Relaxed structures from a DFT study of the reaction TiCl4 → TiCl3* + Cl* (dissociative adsorption) on bare Ru(0001)

They can include metastable forms and reference structures, such as a clean host or a free molecule. Learned potentials proposed many of the starting structures, and made any amorphous part.

A slab (Cl4Ru64Ti), relaxed in r2SCAN+rVV10 with the first 32 atoms held:
69
Lattice="10.788 0 0 -5.394 9.3427 0 0 0 25" pbc="T T F"
Ru 0 1.557 6
Ru 2.697 1.557 6
Ru 5.394 1.557 6
Ru 8.091 1.557 6
Ru -1.348 3.893 6
Ru 1.349 3.893 6
Ru 4.046 3.893 6
Ru 6.743 3.893 6
Ru -2.697 6.229 6
Ru 0 6.229 6
Ru 2.697 6.229 6
Ru 5.394 6.229 6
Ru -4.045 8.564 6
Ru -1.348 8.564 6
Ru 1.349 8.564 6
Ru 4.046 8.564 6
Ru 1.349 0.779 8.126
Ru 4.045 0.779 8.126
Ru 6.743 0.779 8.126
Ru 9.44 0.779 8.126
Ru 0 3.114 8.126
Ru 2.697 3.114 8.126
Ru 5.394 3.114 8.126
Ru 8.091 3.114 8.126
Ru -1.348 5.45 8.126
Ru 1.349 5.45 8.126
Ru 4.046 5.45 8.126
Ru 6.743 5.45 8.126
Ru -2.697 7.786 8.126
Ru 0 7.786 8.126
Ru 2.697 7.786 8.126
Ru 5.394 7.786 8.126
Ru 0.001 1.549 10.21
Ru 5.396 1.561 10.244
Ru -2.704 6.237 10.212
Ru 2.692 1.555 10.253
Ru 8.093 1.569 10.266
Ru -1.348 3.896 10.276
Ru 1.343 3.909 10.259
Ru 4.044 3.893 10.263
Ru 6.751 3.893 10.267
Ru 0.008 6.22 10.262
Ru 2.702 6.234 10.25
Ru 5.388 6.228 10.265
Ru -4.039 8.57 10.279
Ru -1.354 8.565 10.252
Ru 1.344 8.567 10.261
Ru 4.042 8.564 10.264
Ru 9.424 0.738 12.287
Ru 1.329 0.781 12.31
Ru 4.07 0.795 12.294
Ru 6.729 0.77 12.293
Ru 0.051 3.08 12.348
Ru 2.742 3.111 12.288
Ru 5.377 3.113 12.293
Ru 4.069 5.456 12.295
Ru 6.698 5.462 12.288
Ru -2.709 7.776 12.306
Ru 0.017 7.832 12.289
Ru 2.71 7.809 12.293
Ru 5.38 7.78 12.296
Ru 8.061 3.098 12.373
Ru -1.358 5.521 12.353
Ru 1.383 5.476 12.376
Ti -0.651 4.285 14.336
Cl 0.71 2.147 14.525
Cl -1.879 6.48 14.545
Cl 8.152 3.104 14.852
Cl 1.348 5.46 14.852

A slab (Cl4Ru64Ti), relaxed in r2SCAN+rVV10 with the first 32 atoms held:
69
Lattice="10.788 0 0 -5.394 9.3427 0 0 0 25" pbc="T T F"
Ru 0 1.557 6
Ru 2.697 1.557 6
Ru 5.394 1.557 6
Ru 8.091 1.557 6
Ru -1.348 3.893 6
Ru 1.349 3.893 6
Ru 4.046 3.893 6
Ru 6.743 3.893 6
Ru -2.697 6.229 6
Ru 0 6.229 6
Ru 2.697 6.229 6
Ru 5.394 6.229 6
Ru -4.045 8.564 6
Ru -1.348 8.564 6
Ru 1.349 8.564 6
Ru 4.046 8.564 6
Ru 1.349 0.779 8.126
Ru 4.045 0.779 8.126
Ru 6.743 0.779 8.126
Ru 9.44 0.779 8.126
Ru 0 3.114 8.126
Ru 2.697 3.114 8.126
Ru 5.394 3.114 8.126
Ru 8.091 3.114 8.126
Ru -1.348 5.45 8.126
Ru 1.349 5.45 8.126
Ru 4.046 5.45 8.126
Ru 6.743 5.45 8.126
Ru -2.697 7.786 8.126
Ru 0 7.786 8.126
Ru 2.697 7.786 8.126
Ru 5.394 7.786 8.126
Ru -0.007 6.207 10.217
Ru -1.361 8.571 10.206
Ru 1.363 8.581 10.216
Ru -0.006 1.561 10.279
Ru 2.696 1.568 10.256
Ru 5.392 1.556 10.275
Ru 8.087 1.563 10.267
Ru -1.356 3.892 10.266
Ru 1.344 3.89 10.261
Ru 4.045 3.891 10.257
Ru 6.742 3.893 10.254
Ru -2.697 6.231 10.274
Ru 2.69 6.233 10.254
Ru 5.396 6.23 10.257
Ru -4.057 8.559 10.255
Ru 4.046 8.569 10.26
Ru 0.005 7.784 12.243
Ru 1.308 0.803 12.293
Ru 4.015 0.791 12.32
Ru 9.452 0.796 12.303
Ru -0.01 3.094 12.304
Ru 2.692 3.117 12.29
Ru 5.391 3.141 12.302
Ru 8.085 3.117 12.3
Ru 1.387 5.448 12.33
Ru 4.076 5.432 12.291
Ru 6.717 5.438 12.302
Ru -2.724 7.805 12.32
Ru 2.718 7.753 12.33
Ru 5.39 7.787 12.29
Ru 6.743 0.791 12.365
Ru -1.36 5.442 12.365
Ti -0.089 7.83 14.425
Cl 2.052 6.597 14.527
Cl -2.223 9.063 14.511
Cl 6.524 0.515 14.842
Cl -1.233 5.76 14.841

A slab (Cl4Ru64Ti), relaxed in r2SCAN+rVV10 with the first 32 atoms held:
69
Lattice="10.788 0 0 -5.394 9.3427 0 0 0 25" pbc="T T F"
Ru 0 1.557 6
Ru 2.697 1.557 6
Ru 5.394 1.557 6
Ru 8.091 1.557 6
Ru -1.348 3.893 6
Ru 1.349 3.893 6
Ru 4.046 3.893 6
Ru 6.743 3.893 6
Ru -2.697 6.229 6
Ru 0 6.229 6
Ru 2.697 6.229 6
Ru 5.394 6.229 6
Ru -4.045 8.564 6
Ru -1.348 8.564 6
Ru 1.349 8.564 6
Ru 4.046 8.564 6
Ru 1.349 0.779 8.126
Ru 4.045 0.779 8.126
Ru 6.743 0.779 8.126
Ru 9.44 0.779 8.126
Ru 0 3.114 8.126
Ru 2.697 3.114 8.126
Ru 5.394 3.114 8.126
Ru 8.091 3.114 8.126
Ru -1.348 5.45 8.126
Ru 1.349 5.45 8.126
Ru 4.046 5.45 8.126
Ru 6.743 5.45 8.126
Ru -2.697 7.786 8.126
Ru 0 7.786 8.126
Ru 2.697 7.786 8.126
Ru 5.394 7.786 8.126
Ru 2.699 1.543 10.2
Ru 8.094 1.558 10.248
Ru -0.014 6.234 10.212
Ru 1.346 8.565 10.247
Ru 0 1.566 10.284
Ru 5.389 1.555 10.259
Ru -1.342 3.896 10.261
Ru 1.347 3.895 10.27
Ru 4.035 3.91 10.262
Ru 6.738 3.894 10.253
Ru -2.702 6.229 10.266
Ru 2.709 6.229 10.257
Ru 5.396 6.238 10.255
Ru -4.057 8.563 10.265
Ru -1.348 8.571 10.268
Ru 4.042 8.569 10.267
Ru 1.349 0.754 12.319
Ru 4.039 0.788 12.308
Ru 6.76 0.809 12.293
Ru 9.421 0.775 12.299
Ru 2.737 3.079 12.345
Ru 5.43 3.108 12.284
Ru 8.063 3.117 12.291
Ru -1.402 5.458 12.292
Ru 1.339 5.52 12.331
Ru 6.763 5.456 12.291
Ru -2.714 7.766 12.292
Ru -0.016 7.783 12.301
Ru 2.696 7.824 12.32
Ru 5.404 7.805 12.297
Ru -0.057 3.121 12.369
Ru 4.091 5.449 12.375
Ti 1.992 4.283 14.28
Cl 2.716 1.715 14.387
Cl 1.278 6.909 14.361
Cl -0.149 3.468 14.847
Cl 4.099 5.159 14.874

A slab (Cl4Ru64Ti), relaxed in r2SCAN+rVV10 with the first 32 atoms held:
69
Lattice="10.788 0 0 -5.394 9.3427 0 0 0 25" pbc="T T F"
Ru 0 1.557 6
Ru 2.697 1.557 6
Ru 5.394 1.557 6
Ru 8.091 1.557 6
Ru -1.348 3.893 6
Ru 1.348 3.893 6
Ru 4.045 3.893 6
Ru 6.743 3.893 6
Ru -2.697 6.228 6
Ru 0 6.228 6
Ru 2.697 6.228 6
Ru 5.394 6.228 6
Ru -4.045 8.564 6
Ru -1.348 8.564 6
Ru 1.348 8.564 6
Ru 4.045 8.564 6
Ru 1.348 0.779 8.126
Ru 4.045 0.779 8.126
Ru 6.743 0.779 8.126
Ru 9.44 0.779 8.126
Ru 0 3.114 8.126
Ru 2.697 3.114 8.126
Ru 5.394 3.114 8.126
Ru 8.091 3.114 8.126
Ru -1.348 5.45 8.126
Ru 1.348 5.45 8.126
Ru 4.045 5.45 8.126
Ru 6.743 5.45 8.126
Ru -2.697 7.786 8.126
Ru 0 7.786 8.126
Ru 2.697 7.786 8.126
Ru 5.394 7.786 8.126
Ru 4.043 3.88 10.206
Ru 2.674 6.238 10.215
Ru 5.412 6.238 10.216
Ru 0 1.562 10.256
Ru 2.686 1.554 10.256
Ru 5.4 1.553 10.256
Ru 8.086 1.563 10.256
Ru -1.351 3.897 10.254
Ru 1.349 3.896 10.275
Ru 6.739 3.895 10.274
Ru -2.694 6.226 10.266
Ru -0.007 6.226 10.266
Ru -4.044 8.566 10.261
Ru -1.351 8.562 10.279
Ru 1.342 8.566 10.261
Ru 4.044 8.56 10.255
Ru 4.041 5.459 12.24
Ru 4.042 0.734 12.294
Ru 1.345 0.781 12.29
Ru 6.74 0.78 12.29
Ru 9.436 0.82 12.292
Ru -0.025 3.104 12.303
Ru 2.697 3.086 12.319
Ru 5.388 3.087 12.32
Ru 8.109 3.105 12.302
Ru -1.352 5.448 12.3
Ru -2.678 7.793 12.303
Ru -0.024 7.792 12.303
Ru 2.712 7.825 12.329
Ru 5.373 7.827 12.329
Ru 1.334 5.448 12.365
Ru 6.751 5.448 12.365
Ti 4.047 5.36 14.425
Cl 4.053 2.899 14.512
Cl 4.04 7.83 14.529
Cl 1.682 5.392 14.841
Cl 6.411 5.407 14.842

A slab (Cl4Ru64Ti), relaxed in r2SCAN+rVV10 with the first 32 atoms held:
69
Lattice="10.788 0 0 -5.394 9.3427 0 0 0 25" pbc="T T F"
Ru 0 1.557 6
Ru 2.697 1.557 6
Ru 5.394 1.557 6
Ru 8.091 1.557 6
Ru -1.348 3.893 6
Ru 1.349 3.893 6
Ru 4.046 3.893 6
Ru 6.743 3.893 6
Ru -2.697 6.229 6
Ru 0 6.229 6
Ru 2.697 6.229 6
Ru 5.394 6.229 6
Ru -4.045 8.564 6
Ru -1.348 8.564 6
Ru 1.349 8.564 6
Ru 4.046 8.564 6
Ru 1.349 0.779 8.126
Ru 4.045 0.779 8.126
Ru 6.743 0.779 8.126
Ru 9.44 0.779 8.126
Ru 0 3.114 8.126
Ru 2.697 3.114 8.126
Ru 5.394 3.114 8.126
Ru 8.091 3.114 8.126
Ru -1.348 5.45 8.126
Ru 1.349 5.45 8.126
Ru 4.046 5.45 8.126
Ru 6.743 5.45 8.126
Ru -2.697 7.786 8.126
Ru 0 7.786 8.126
Ru 2.697 7.786 8.126
Ru 5.394 7.786 8.126
Ru -0.001 1.555 10.247
Ru -0.011 6.232 10.229
Ru 2.693 6.225 10.228
Ru 5.398 6.23 10.22
Ru 4.045 8.561 10.25
Ru 2.698 1.556 10.253
Ru 5.387 1.562 10.255
Ru 8.086 1.557 10.251
Ru -1.359 3.889 10.272
Ru 1.356 3.9 10.264
Ru 4.044 3.895 10.267
Ru 6.731 3.894 10.257
Ru -2.695 6.226 10.26
Ru -4.053 8.57 10.262
Ru -1.347 8.576 10.263
Ru 1.344 8.575 10.267
Ru 1.34 0.748 12.292
Ru 4.037 0.751 12.297
Ru 6.75 0.764 12.292
Ru 9.43 0.776 12.301
Ru -0.027 3.087 12.284
Ru 8.101 3.109 12.291
Ru -1.361 5.445 12.321
Ru 1.329 5.475 12.313
Ru 4.044 5.497 12.327
Ru 6.741 5.476 12.295
Ru -2.736 7.813 12.291
Ru -0.006 7.804 12.329
Ru 2.729 7.803 12.295
Ru 5.386 7.773 12.305
Ru 2.641 3.083 12.359
Ru 5.437 3.095 12.373
Cl -0.025 6.241 14.236
Ti 3.948 4.562 14.487
Cl 2.233 3.012 14.769
Cl 5.831 3.255 14.804
Cl 3.755 6.182 15.981

A slab (Cl4Ru64Ti), relaxed in r2SCAN+rVV10 with the first 32 atoms held:
69
Lattice="10.788 0 0 -5.394 9.3427 0 0 0 25" pbc="T T F"
Ru 0 1.557 6
Ru 2.697 1.557 6
Ru 5.394 1.557 6
Ru 8.091 1.557 6
Ru -1.348 3.893 6
Ru 1.349 3.893 6
Ru 4.046 3.893 6
Ru 6.743 3.893 6
Ru -2.697 6.229 6
Ru 0 6.229 6
Ru 2.697 6.229 6
Ru 5.394 6.229 6
Ru -4.045 8.564 6
Ru -1.348 8.564 6
Ru 1.349 8.564 6
Ru 4.046 8.564 6
Ru 1.349 0.779 8.126
Ru 4.045 0.779 8.126
Ru 6.743 0.779 8.126
Ru 9.44 0.779 8.126
Ru 0 3.114 8.126
Ru 2.697 3.114 8.126
Ru 5.394 3.114 8.126
Ru 8.091 3.114 8.126
Ru -1.348 5.45 8.126
Ru 1.349 5.45 8.126
Ru 4.046 5.45 8.126
Ru 6.743 5.45 8.126
Ru -2.697 7.786 8.126
Ru 0 7.786 8.126
Ru 2.697 7.786 8.126
Ru 5.394 7.786 8.126
Ru 0.002 1.556 10.226
Ru 5.395 1.558 10.246
Ru -1.354 3.895 10.232
Ru -2.708 6.233 10.247
Ru 2.692 1.56 10.254
Ru 8.091 1.562 10.256
Ru 1.343 3.896 10.267
Ru 4.04 3.899 10.251
Ru 6.739 3.891 10.261
Ru 0.003 6.219 10.267
Ru 2.693 6.229 10.25
Ru 5.39 6.229 10.263
Ru -4.058 8.563 10.256
Ru -1.349 8.572 10.259
Ru 1.352 8.568 10.255
Ru 4.038 8.562 10.263
Ru 1.321 0.766 12.295
Ru 4.059 0.79 12.285
Ru 6.752 0.797 12.299
Ru 9.442 0.789 12.306
Ru -0.043 3.091 12.33
Ru 2.74 3.072 12.35
Ru 5.42 3.127 12.29
Ru 8.089 3.102 12.306
Ru 6.708 5.426 12.297
Ru -1.379 5.459 12.321
Ru 4.08 5.472 12.297
Ru -2.702 7.79 12.302
Ru -0.02 7.8 12.306
Ru 2.723 7.809 12.296
Ru 5.368 7.785 12.298
Ru 1.377 5.489 12.371
Cl -1.428 7.045 14.233
Ti 0.8 3.559 14.479
Cl 2.775 2.346 14.723
Cl 1.617 5.711 14.788
Cl -0.698 3.033 16.017

A slab (Cl4Ru64Ti), relaxed in r2SCAN+rVV10 with the first 32 atoms held:
69
Lattice="10.788 0 0 -5.394 9.3427 0 0 0 25" pbc="T T F"
Ru 0 1.557 6
Ru 2.697 1.557 6
Ru 5.394 1.557 6
Ru 8.091 1.557 6
Ru -1.348 3.893 6
Ru 1.349 3.893 6
Ru 4.046 3.893 6
Ru 6.743 3.893 6
Ru -2.697 6.229 6
Ru 0 6.229 6
Ru 2.697 6.229 6
Ru 5.394 6.229 6
Ru -4.045 8.564 6
Ru -1.348 8.564 6
Ru 1.349 8.564 6
Ru 4.046 8.564 6
Ru 1.349 0.779 8.126
Ru 4.045 0.779 8.126
Ru 6.743 0.779 8.126
Ru 9.44 0.779 8.126
Ru 0 3.114 8.126
Ru 2.697 3.114 8.126
Ru 5.394 3.114 8.126
Ru 8.091 3.114 8.126
Ru -1.348 5.45 8.126
Ru 1.349 5.45 8.126
Ru 4.046 5.45 8.126
Ru 6.743 5.45 8.126
Ru -2.697 7.786 8.126
Ru 0 7.786 8.126
Ru 2.697 7.786 8.126
Ru 5.394 7.786 8.126
Ru 0 1.547 10.208
Ru 5.387 1.569 10.25
Ru -1.355 3.897 10.237
Ru 2.706 6.236 10.203
Ru -1.352 8.566 10.233
Ru 2.692 1.565 10.265
Ru 8.09 1.56 10.254
Ru 1.34 3.899 10.255
Ru 4.037 3.898 10.28
Ru 6.734 3.893 10.26
Ru -2.711 6.23 10.267
Ru -0.004 6.212 10.283
Ru 5.397 6.221 10.26
Ru -4.051 8.552 10.262
Ru 1.352 8.561 10.257
Ru 4.037 8.566 10.253
Ru 1.298 0.772 12.28
Ru 4.045 0.768 12.297
Ru 6.762 0.809 12.283
Ru 9.436 0.78 12.295
Ru -0.067 3.046 12.321
Ru 5.415 3.121 12.298
Ru 8.069 3.09 12.302
Ru 6.714 5.437 12.294
Ru 4.062 5.466 12.325
Ru -2.71 7.791 12.318
Ru -0.027 7.81 12.301
Ru 2.7 7.799 12.307
Ru 5.404 7.802 12.287
Ru 2.71 3.078 12.366
Ru -1.379 5.423 12.365
Ru 1.358 5.499 12.379
Ti 0.61 4.047 14.236
Cl -1.357 8.614 14.24
Cl 2.676 6.297 14.278
Cl 2.549 2.886 14.861
Cl -1.298 5.209 14.907

A slab (Cl4Ru64Ti), relaxed in r2SCAN+rVV10 with the first 32 atoms held:
69
Lattice="10.788 0 0 -5.394 9.3427 0 0 0 25" pbc="T T F"
Ru 0 1.557 6
Ru 2.697 1.557 6
Ru 5.394 1.557 6
Ru 8.091 1.557 6
Ru -1.348 3.893 6
Ru 1.348 3.893 6
Ru 4.045 3.893 6
Ru 6.743 3.893 6
Ru -2.697 6.228 6
Ru 0 6.228 6
Ru 2.697 6.228 6
Ru 5.394 6.228 6
Ru -4.045 8.564 6
Ru -1.348 8.564 6
Ru 1.348 8.564 6
Ru 4.045 8.564 6
Ru 1.348 0.779 8.126
Ru 4.045 0.779 8.126
Ru 6.743 0.779 8.126
Ru 9.44 0.779 8.126
Ru 0 3.114 8.126
Ru 2.697 3.114 8.126
Ru 5.394 3.114 8.126
Ru 8.091 3.114 8.126
Ru -1.348 5.45 8.126
Ru 1.348 5.45 8.126
Ru 4.045 5.45 8.126
Ru 6.743 5.45 8.126
Ru -2.697 7.786 8.126
Ru 0 7.786 8.126
Ru 2.697 7.786 8.126
Ru 5.394 7.786 8.126
Ru 5.385 1.561 10.201
Ru 8.097 1.551 10.242
Ru -1.354 3.895 10.249
Ru 2.694 6.221 10.231
Ru 0.008 1.548 10.259
Ru 2.684 1.557 10.262
Ru 1.351 3.889 10.252
Ru 4.042 3.89 10.251
Ru 6.741 3.893 10.252
Ru -2.7 6.234 10.254
Ru 0.004 6.244 10.271
Ru 5.394 6.223 10.253
Ru -4.039 8.568 10.266
Ru -1.343 8.56 10.268
Ru 1.346 8.563 10.256
Ru 4.037 8.58 10.269
Ru 1.38 0.774 12.296
Ru 4.026 0.803 12.292
Ru 6.709 0.863 12.32
Ru 0.014 3.124 12.293
Ru 2.725 3.088 12.29
Ru 5.395 3.108 12.293
Ru 8.041 3.126 12.293
Ru -1.357 5.439 12.313
Ru 1.333 5.42 12.304
Ru 4.051 5.436 12.3
Ru 6.761 5.435 12.29
Ru -2.708 7.794 12.295
Ru 5.417 7.768 12.314
Ru 9.445 0.813 12.368
Ru -0.034 7.804 12.381
Ru 2.75 7.753 12.37
Cl 0.02 4.618 14.234
Ti 1.89 9.149 14.232
Cl 4.038 6.936 14.279
Cl 9.231 0.971 14.866
Cl -0.027 8.013 14.899
